Relaxed structures: amorphous Al79Nb21 oxide

A learned potential made each cell by melting and quenching, and DFT then relaxed it at 0 K.

A cell of the glass, with its volume free (Al30Nb8O65), relaxed in r2SCAN+rVV10:
103
Lattice="10.5726 0 0 0 10.5726 0 0 0 10.5726" pbc="T T T"
O 3.757 2.347 0.035
Al 2.623 8.418 0.024
O 6.698 2.283 0.125
Al 8.987 4.858 0.22
O 9.506 3.034 0.349
O 1.341 7.173 0.299
O 6.772 8.247 0.291
O 9.216 0.357 0.546
O 5.322 4.219 0.468
O 1.662 4.298 0.488
O 1.803 9.796 0.716
Al 8.248 9.299 0.76
O 4.049 7.937 0.906
Al 5.481 9.195 1.085
Al 0.194 10.363 1.145
Nb 3.564 4.119 1.214
Nb 2.762 1.1 1.259
O 9.659 5.947 1.494
O 7.758 4.436 1.629
Al 0.149 7.318 1.632
O 6.979 10.257 1.642
Al 6.421 3.308 1.725
O 9.853 8.857 1.669
O 2.63 2.689 2.2
O 3.051 5.718 2.222
O 0.885 0.815 2.377
O 3.769 0.179 2.477
Al 4.025 7.266 2.58
O 4.918 3.538 2.754
Al 8.625 5.332 2.825
O 5.375 8.608 2.811
O 6.947 2.155 3.011
Al 7.267 0.352 3.277
O 0.803 6.974 3.278
Al 1.703 5.391 3.393
O 0.652 4.068 3.467
O 2.943 8.356 3.533
O 7.757 6.627 3.612
O 5.022 6.483 3.842
Al 0.271 0.752 3.977
O 9.033 0.866 4.135
Al 6.397 7.745 4.088
O 7.629 9.224 4.076
O 5.664 0.431 4.184
Nb 4.255 9.784 4.226
Al 1.423 8.241 4.433
O 0.262 9.592 4.447
O 9.052 4.703 4.451
Nb 5.594 2.623 4.579
O 2.688 5.383 4.837
Al 0.085 3.617 5.043
Al 9.122 9.335 4.972
O 1.049 1.87 5.106
Al 4.442 5.521 5.186
O 5.715 4.328 5.275
O 2.823 10.303 5.283
O 3.924 2.237 5.376
O 5.232 8.624 5.405
Nb 8.419 6.173 5.544
O 9.476 7.66 5.573
Al 8.549 1.494 5.815
O 6.921 2.027 5.759
Al 2.536 1.35 5.905
O 6.685 6.832 5.855
O 1.806 7.631 6.038
O 9.587 2.805 6.271
O 0.589 4.749 6.38
O 8.741 10.37 6.395
Al 2.03 5.838 6.498
O 3.858 5.757 6.9
Al 5.993 8.084 7.023
O 8.541 5.174 7.186
O 2.432 0.858 7.67
Al 10.03 3.983 7.686
Al 1.626 8.13 7.737
O 5.207 9.544 7.716
O 7.627 8.308 7.762
O 0.191 9.072 7.827
O 1.599 6.435 8.193
Nb 9.045 9.618 8.245
Al 7.381 4.581 8.391
O 5.033 1.608 8.486
O 0.778 3 8.455
O 5.682 4.199 8.492
Al 4.569 5.627 8.522
O 5.724 6.963 8.47
O 9.904 0.807 8.628
Al 1.01 1.289 8.623
O 8.393 3.137 8.609
Nb 4.15 0.025 8.664
O 2.765 8.872 8.874
O 7.565 0.187 9.088
Al 7.3 7.415 9.396
O 10.379 4.941 9.515
Al 5.257 2.89 9.698
O 7.798 5.703 9.708
O 3.392 5.354 9.803
Al 1.553 5.687 9.818
O 8.938 8.473 9.815
Nb 8.332 1.664 9.932
Al 0.558 3.229 10.257
O 1.224 1.479 10.399
O 4.457 10.305 10.519

A cell of the glass, with its volume free (Al30Nb8O65), relaxed in r2SCAN+rVV10:
103
Lattice="10.4398 0 0 0 10.4398 0 0 0 10.4398" pbc="T T T"
O 0.27 0.693 0.436
O 8.86 6.683 0.545
Al 8.719 8.586 0.64
O 4.705 10.281 0.7
O 3.244 2.183 0.899
O 7.423 3.775 0.862
Al 6.419 0.19 0.957
O 3.437 4.758 0.951
Al 4.749 6.06 1.023
O 3.839 7.56 1.084
O 2.387 9.742 1.081
Al 7.833 5.493 1.399
O 7.121 9.057 1.453
O 6.383 6.477 1.658
Nb 3.293 0.743 1.968
O 9.659 9.259 2.006
Al 10.192 0.531 2.134
O 9.089 1.933 2.114
O 6.326 1.339 2.263
O 0.861 4.336 2.44
Al 2.647 4.892 2.54
O 1.4 1.149 2.707
Nb 7.512 2.703 2.735
Al 6.496 7.992 2.787
O 1.836 6.531 2.856
Al 3.335 7.584 2.865
O 8.094 4.673 2.985
O 4.181 5.892 2.951
O 9.192 6.854 3.164
Al 1.254 2.815 3.251
Al 0.253 5.875 3.257
O 4.894 8.542 3.265
O 2.939 3.347 3.462
O 5.689 3.514 3.629
Al 9.258 8.675 3.658
O 4.052 0.735 3.786
O 9.587 0.143 3.983
Al 5.311 5.169 4.108
O 7.52 8.683 4.122
O 2.709 8.63 4.193
O 6.477 6.455 4.332
O 8.087 2.359 4.497
Al 8.355 5.695 4.464
O 0.224 2.718 4.653
Al 4.29 2.755 4.686
Al 4.243 9.526 4.657
O 10.176 5.238 4.831
O 0.008 8.293 4.907
O 4.234 4.662 5.376
Nb 9.765 1.181 5.492
Al 1.594 8.866 5.531
Al 6.763 7.773 5.572
O 0.959 0.083 5.836
O 2.931 2.272 5.837
O 7.578 4.533 5.816
O 8.394 6.944 5.856
O 5.463 8.976 5.943
O 5.509 2.255 6.008
Al 7.202 2.753 6.015
Al 0.287 3.98 5.972
O 3.187 9.766 6.348
O 8.252 1.356 6.556
Al 9.776 7.891 6.566
Al 3.357 4.811 6.829
O 1.633 4.634 6.929
Nb 2.198 1.083 7.015
O 0.496 2.246 7.001
O 1.118 7.868 6.979
O 8.986 9.455 6.965
O 6.344 6.709 7.247
O 9.656 4.432 7.365
Nb 7.992 5.534 7.484
Al 4.748 9.765 7.479
O 3.489 6.424 7.632
O 6.217 0.345 7.868
Al 5.275 2.146 7.853
O 6.988 2.976 7.942
O 4.123 3.702 7.947
O 3.913 0.924 8.01
O 9.227 6.949 8.079
Nb 8.034 0.003 8.287
Al 2.035 7.2 8.294
Al 5.044 6.814 8.435
Al 0.663 4.328 8.536
O 1.371 0.491 8.743
O 9.21 1.402 8.843
O 4.84 8.544 8.855
O 7.762 5.008 9.216
O 1.011 5.982 9.206
O 1.858 3.133 9.284
O 2.372 8.537 9.362
Al 0.415 1.832 9.524
O 7.929 9.11 9.523
Nb 7.984 2.931 9.625
O 4.984 5.63 9.742
Al 9.991 6.87 9.658
O 5.224 2.56 9.772
O 9.907 3.463 9.755
Nb 3.747 3.574 9.882
O 10.319 8.517 10.079
Al 1.162 9.721 10.103
O 7.307 1.206 10.227
Al 3.794 8.903 10.392

A cell of the glass, with its volume free (Al30Nb8O65), relaxed in r2SCAN+rVV10:
103
Lattice="10.3757 0 0 0 10.3757 0 0 0 10.3757" pbc="T T T"
O 10.202 8.864 0.145
O 2.406 9.417 0.138
O 3.613 3.012 0.347
Al 5.343 6.607 0.332
O 3.614 6.91 0.626
Al 9.162 10.158 0.745
Nb 4.537 1.322 0.801
O 6.158 2.046 0.751
O 7.563 9.784 1.025
Al 9.937 3.022 1.249
O 1.209 2.487 1.446
Al 1.154 9.151 1.419
O 8.24 2.844 1.633
Nb 10.057 6.323 1.656
O 1.334 7.243 1.687
O 6.252 7.219 1.693
O 5.135 10.087 2.023
O 3.133 1.054 2.144
Al 6.556 8.938 2.064
O 10.234 10.317 2.172
O 10.101 4.555 2.34
Al 3.106 6.764 2.386
O 4.474 5.601 2.69
O 8.975 7.197 2.815
Al 1.923 2.217 3.006
Al 7.182 2.678 3.069
O 1.971 9.168 3.062
O 5.486 2.938 3.245
O 4.195 8.031 3.235
Al 5.624 6.886 3.416
O 2.55 3.784 3.511
Nb 3.736 9.986 3.48
Al 4.328 4.132 3.639
O 7.713 1.075 3.69
O 0.065 2.274 3.659
Al 9.669 0.61 3.774
O 6.813 8.359 3.811
Al 9.807 3.893 3.989
O 2.262 6.45 3.967
O 8.059 3.842 4.208
O 2.74 1.237 4.351
Al 8.517 7.805 4.451
Al 1.761 8.067 4.522
O 8.872 9.554 4.507
O 6 5.795 4.809
O 5.079 10.185 4.826
Al 2.075 4.831 5.014
O 0.277 4.945 5.046
O 0.122 7.823 5.082
O 0.488 0.28 5.185
Nb 7.012 0 5.281
O 3.91 4.564 5.372
O 2.814 9.206 5.388
Al 7.42 4.98 5.461
O 8.52 6.344 5.542
O 8.591 0.877 6.149
Nb 1.997 1.287 6.084
O 1.764 3.048 6.129
O 6.329 1.593 6.234
Al 10.226 6.342 6.218
O 4.747 7.725 6.269
O 7.751 8.759 6.319
O 2.164 6.009 6.475
Nb 9.792 9.566 6.544
Nb 4.416 5.964 6.577
Al 4.067 9.379 6.678
O 7.511 3.944 6.905
O 3.642 0.856 7.071
Al 7.902 2.17 7.155
O 10.187 7.841 7.415
O 5.731 9.79 7.419
O 1.105 0.141 7.508
O 6.235 6.019 7.527
Al 5.377 1.381 7.846
O 10.344 5.322 7.755
O 9.591 2.51 7.855
Nb 6.577 8.009 7.963
O 5.077 3.319 8.152
Al 1.767 5.62 8.191
O 3.197 8.9 8.195
O 9.263 10.107 8.269
O 3.752 5.928 8.356
Al 6.538 4.426 8.463
Al 10.288 1.125 8.73
O 7.03 1.642 8.656
Al 9.553 4.082 8.694
O 8.1 7.793 8.84
Al 2.621 0.056 8.936
O 2.329 4.138 8.982
O 1.409 7.003 9.246
Al 9.98 7.626 9.2
O 4.339 0.728 9.419
O 1.572 1.445 9.401
Al 4.077 4.201 9.354
O 5.461 7.88 9.449
O 7.941 3.95 9.458
Al 2.915 7.868 9.64
O 5.559 5.029 9.977
O 0.128 3.795 10.133
Al 7.668 2.301 10.233
Al 1.794 2.992 10.225
O 9.314 1.389 10.319
O 9.4 6.309 10.359

A cell of the glass, with its volume free (Al30Nb8O65), relaxed in r2SCAN+rVV10:
103
Lattice="10.4564 0 0 0 10.4564 0 0 0 10.4564" pbc="T T T"
O 0.681 1.864 0.211
O 3.516 2.323 0.203
O 5.741 3.951 0.305
Al 6.921 5.313 0.271
Al 3.061 6.255 0.335
O 1.481 7.157 0.29
O 8.308 0.802 0.486
O 6.111 6.794 0.617
Al 1.389 8.85 0.742
O 2.707 10.113 0.723
O 8.391 8.19 1.147
O 4 7.876 1.171
Nb 1.987 2.615 1.302
Al 9.837 4.596 1.609
O 8.036 5.015 1.579
O 5.215 10.444 1.56
O 3.919 5.402 1.656
Nb 6.893 0.688 1.818
O 1.132 4.145 1.799
Al 4.796 3.824 1.859
Al 3.797 9.485 2.092
O 6.578 2.419 2.354
Al 8.543 7.249 2.535
O 1.313 8.838 2.496
O 9.221 3.154 2.612
O 10.016 6.179 2.622
Nb 5.185 6.839 2.62
O 3.7 2.722 2.707
O 1.361 1.581 2.834
Al 7.543 3.867 2.914
O 5.867 4.659 3.021
O 6.921 7.033 3.147
O 4.678 8.6 3.406
O 7.489 10.381 3.363
O 3.194 0.044 3.59
Al 10.308 2.197 3.579
Al 1.331 10.264 3.575
O 9.241 8.251 3.819
O 10.07 0.474 3.909
O 2.116 6.183 4.012
Al 3.731 1.695 4.145
Nb 0.622 7.298 4.054
O 4.751 6.321 4.429
Al 8.817 9.811 4.402
O 7.626 4.222 4.677
O 5.256 0.939 4.906
Al 5.875 4.883 4.929
O 1.202 9.069 4.947
Al 4.679 9.597 4.893
O 0.083 3.193 5.009
Al 3.313 5.623 5.139
O 4.216 4.055 5.25
O 2.798 1.907 5.616
O 0.052 6.695 5.637
O 8.212 1.926 5.818
Al 8.931 3.623 5.848
O 6.099 8.908 5.76
Al 6.501 1.503 6.096
O 3.529 9.311 6.198
O 8.706 9.884 6.173
Al 1.139 2.569 6.381
O 0.649 0.814 6.474
O 6.077 5.678 6.514
Al 3.908 3.007 6.745
O 5.843 2.938 6.828
O 3.235 6.127 6.82
Nb 1.842 9.743 6.822
Al 9.382 1.032 6.919
O 8.423 7.45 7.046
O 8.733 4.876 7.103
Nb 7.19 8.939 7.213
O 2.256 3.571 7.255
O 9.985 2.838 7.411
Al 10.203 7.012 7.397
O 6.73 0.415 7.494
Al 7.443 6.025 7.548
O 0.817 8.46 7.547
Al 4.781 6.189 7.711
O 0.822 5.74 8.003
Al 2.453 5.049 8.147
O 4.26 1.881 8.218
O 6.108 7.4 8.249
O 4.434 4.433 8.278
O 2.453 0.106 8.51
O 9.262 0.687 8.617
Al 9.001 3.895 8.638
O 7.663 2.642 8.869
Nb 5.735 3.073 8.942
O 7.3 5.064 9.054
Al 7.5 0.738 9.169
O 9.638 7.067 9.225
O 7.671 9.3 9.171
O 3.954 6.729 9.287
O 4.835 9.455 9.46
Nb 3.868 0.546 9.675
Al 0.538 5.911 9.747
O 5.901 1.326 9.938
O 2.166 4.934 9.921
Al 5.201 7.806 9.928
Al 8.988 8.452 10.058
Al 9.968 0.709 10.193
O 9.85 4.535 10.175
O 10.438 9.509 10.403

A cell of the glass, with its volume free (Al30Nb8O65), relaxed in r2SCAN+rVV10:
103
Lattice="10.4378 0 0 0 10.4378 0 0 0 10.4378" pbc="T T T"
Al 0.657 0.853 0.207
Al 0.618 5.932 0.218
Al 8.827 2.245 0.281
O 1.112 7.625 0.363
O 5.92 7.687 0.527
O 8.743 8.624 0.543
O 3.085 3.554 0.641
O 3.582 8.774 0.587
Nb 7.933 6.918 0.926
O 5.67 2.283 0.962
O 10.394 2.451 1.106
Al 3.91 1.833 1.293
O 2.083 1.383 1.369
Al 1.573 3.276 1.501
Al 6.521 0.694 1.564
Al 10.404 8.507 1.561
O 0.074 10.305 1.639
O 8 1.7 1.72
O 0.923 4.959 1.661
O 4.791 0.167 1.934
Nb 4.859 8.618 1.907
O 9.59 6.927 2.117
O 7.021 9.506 2.445
O 7.022 6.44 2.474
Al 0.359 1.331 2.748
O 8.673 4.396 2.845
Al 10.11 5.375 2.826
O 3.882 7.299 2.853
O 4.053 2.618 3.023
Al 7.999 2.743 3.135
O 0.763 8.411 3.222
O 1.327 2.856 3.256
O 6.558 3.599 3.745
O 6.644 1.156 3.834
Al 7.181 5.256 3.753
O 9.396 1.979 3.92
O 5.342 8.744 4.045
Al 5.362 2.35 4.229
Al 2.731 2.411 4.169
O 0.866 0.541 4.306
Nb 7.01 9.747 4.339
O 0.322 5.596 4.422
Al 4.379 7.279 4.589
O 5.771 6.054 4.803
O 8.907 9.898 4.787
O 3.844 1.172 4.918
Nb 0.662 9.104 4.855
O 2.867 3.817 5.302
Al 1.806 5.249 5.269
O 8.161 5.528 5.252
O 2.477 9.194 5.355
O 2.914 6.561 5.509
Nb 9.766 1.304 5.705
O 5.407 2.932 6.015
Al 9.753 5.989 5.984
O 10.101 7.789 6.007
O 7.296 8.009 6.029
O 5.949 10.308 5.956
Nb 3.918 10.191 6.192
O 0.544 2.546 6.408
O 4.551 8.157 6.351
O 8.194 1.91 6.483
Al 4.07 3.916 6.629
Nb 6.632 6.078 6.566
O 0.221 10.288 6.7
O 0.822 5.221 6.768
O 4.668 5.521 7.032
Al 6.791 2.745 7.124
Al 6.133 8.887 7.244
O 2.808 0.747 7.278
Al 3.471 7.006 7.275
Al 8.767 8.183 7.287
O 8.664 6.35 7.542
O 7.122 4.439 7.577
Nb 0.935 3.623 8.02
O 2.18 8.157 7.987
O 7.632 9.431 8.031
O 3.096 3.651 8.067
O 6.086 7.242 8.086
Al 0.836 9.336 8.067
O 4.881 9.879 8.101
O 9.676 3.895 8.455
O 6.067 2.158 8.604
O 9.802 8.697 8.655
Al 2.631 1.037 8.966
Al 8.376 5.024 8.983
O 1.26 2.108 9.227
O 3.645 6.674 9.235
Al 5.511 0.595 9.269
O 1.529 5.022 9.458
O 1.602 10.08 9.525
Al 5.461 6.499 9.628
Al 8.429 9.776 9.593
Al 3.3 4.581 9.653
O 9.403 0.829 9.804
O 5.072 4.702 9.802
Al 2.528 8.132 9.818
O 7.148 5.978 9.889
O 3.996 1.154 9.959
Al 6.102 3.298 10.062
O 7.844 3.533 10.076
O 6.819 0.046 10.306
O 9.37 5.836 10.299

A cell of the glass, with its volume free (Al30Nb8O65), relaxed in r2SCAN+rVV10:
103
Lattice="10.5448 0 0 0 10.5448 0 0 0 10.5448" pbc="T T T"
Al 1.1 1.86 0.125
O 5.492 2.222 0.127
O 6.873 8.901 0.227
Nb 7.262 2.807 0.304
Al 4.657 4.423 1.125
Al 5.602 7.821 1.143
O 4.712 6.195 1.245
O 1.211 9.404 1.319
O 6.404 4.234 1.402
Nb 8.56 8.364 1.372
O 3.745 0.632 1.543
O 1.584 4.628 1.621
O 7.267 6.953 1.573
O 8.176 2.158 1.748
Nb 1.353 6.533 1.717
O 1.459 1.846 1.797
O 10.05 7.068 1.92
O 3.866 3.51 2.363
Al 7.105 5.454 2.474
O 2.647 7.469 2.528
O 7.975 9.653 2.532
Nb 1.88 0.035 2.609
Al 4.276 1.836 2.721
O 8.689 4.743 2.728
O 5.341 8.64 2.753
Nb 1.722 3.405 3.138
Al 8.745 3.013 3.183
O 5.737 1.158 3.346
O 10.505 3.078 3.378
Al 6.401 10.024 3.377
Al 3.919 7.942 3.732
O 0.534 0.303 3.768
O 2.856 1.789 3.82
O 0.934 5.698 3.759
Al 9.706 5.781 3.759
O 6.232 5.654 3.891
O 3.014 9.618 3.871
O 3.564 6.171 4.443
O 8.936 7.154 4.386
O 7.633 2.747 4.554
Al 4.954 5.034 4.795
O 4.915 3.274 5.061
O 2.256 3.889 5.065
O 6.716 10.38 5.09
Al 6.116 1.709 5.153
Al 2.019 5.665 5.169
O 9.36 4.869 5.338
O 4.464 8.48 5.37
O 9.261 9.916 5.452
O 9.906 2.273 5.618
Nb 0.082 0.527 5.84
Al 3.365 2.552 5.809
O 4.497 1.003 5.95
O 1.277 9.359 5.859
Nb 3.202 10.115 5.864
Al 8.48 6.574 5.993
O 7.134 7.774 6.113
Al 7.758 9.427 6.129
O 2.066 1.231 6.213
Nb 8.535 3.402 6.27
O 5.163 5.817 6.396
Al 5.45 7.561 6.473
O 1.423 6.464 6.629
Al 0.701 8.067 6.834
O 6.915 2.043 6.878
O 7.835 5.185 7.14
O 9.547 7.64 7.069
O 3.717 3.543 7.508
O 3.225 9.293 7.453
O 10.126 0.548 7.615
Al 4.525 5.116 7.832
O 7.479 9.886 7.866
O 9.404 3.083 7.951
O 5.432 8.244 8.077
Al 6.664 0.893 8.245
O 3.294 6.263 8.422
Al 1.498 6.159 8.639
O 1.301 4.331 8.696
O 0.879 8.224 8.651
Al 7.357 5.512 8.816
Al 9.603 7.589 8.893
Al 9.647 1.495 9.014
Al 2.802 3.546 9.032
O 7.861 7.179 9.034
Al 6.871 8.626 9.009
Al 4.145 9.192 8.951
O 5.17 0.235 9.063
O 5.678 5.404 9.097
Al 10.061 4.227 9.21
O 10.239 5.987 9.177
O 7.869 1.479 9.461
O 2.846 10.036 9.84
O 2.658 2.049 9.86
O 8.161 4.313 9.86
O 0.273 0.477 9.992
Al 1.159 9.491 10.029
O 10.271 2.821 10.24
O 3.652 4.505 10.236
Al 3.852 6.38 10.156
Al 3.988 0.905 10.339
O 4.455 8.071 10.327
O 9.555 8.706 10.328
O 1.986 6.685 10.481
